Crystal record: MgCd2Hg2Se5 (C2)

MgCd2Hg2Se5 was modelled from MgCd2Hg2Se5 (I-4m2; itself a constructed crystal) by rearranging the Cd and Hg atoms into a pattern of space group C2.

The geometry is from HSE06 (VASP, 450 eV cutoff) under symmetry constraints. Values from r2SCAN (VASP) follow a separate relaxation.

Computing times, on virtual CPUs of a shared Intel Xeon server
Method | k-points | One run
HSE06 (VASP) | 2×2×2 | 13 min on 16 CPUs
r2SCAN (VASP) | 4×4×4 | 3.6 min on 16 CPUs
MGGAC (VASP) | 4×4×4 | 4.7 min on 8 CPUs
B3PW91 (VASP) | 2×2×2 | 6.1 min on 16 CPUs
One run is the wall time to compute the 20-atom cell from scratch, at fixed geometry with those k-points, plus any analysis of its bands, orbitals and charges, which differs between methods. Semilocal runs correct the energies, forces and stresses of HSE06 (VASP) for a coarse k-mesh, and a single run's time leaves them out.

Spin-orbit coupling is left out of the properties listed below, though the crystal holds Hg. The HSE06 k-mesh is coarse, which can put its gap about 0.1 eV off.

The crystal is monoclinic (C2). Its primitive cell in extended XYZ format, in Å:
20
Lattice="-4.3275 4.3275 0 -4.33 -4.33 0 2.165 2.165 15.2801" pbc="T T T"
Mg -2.165 -2.165 15.28
Mg -4.329 -0.001 0
Se -2.172 4.336 7.64
Se -2.155 -0.009 7.64
Se -6.493 -0.019 1.407
Se -2.165 0.016 1.407
Se -2.181 4.328 13.873
Se -2.147 0 13.873
Se -4.325 2.172 4.527
Se -4.333 -2.175 4.527
Se -4.337 2.166 10.753
Se 0.01 2.162 10.753
Cd 0 0 12.299
Cd -2.164 2.164 2.98
Cd 0 0 6.083
Cd -2.165 -2.165 9.196
Hg -4.329 -0.001 12.324
Hg -2.165 -2.165 2.958
Hg -4.329 -0.001 6.083
Hg -2.164 2.164 9.198

Property | HSE06 | r2SCAN
Band gap (eV) | 1.09 | 0.61
Formation energy (eV/atom) | −0.705 | −0.685
Volume per atom (Å³) | 28.63 | 28.63

In HSE06 the gap is direct in this ordered cell; the valence edge is mainly Se p; the conduction edge is mainly Se s, Hg s and Cd s. PBEsol in the program VASP disagrees on the band gap, giving 0.17 eV. MGGAC in the program VASP disagrees on the band gap, giving 1.37 eV.

At 0 K, the machine-learned potential PET-MAD-S 1.6 finds no imaginary vibration in a supercell of 80 atoms.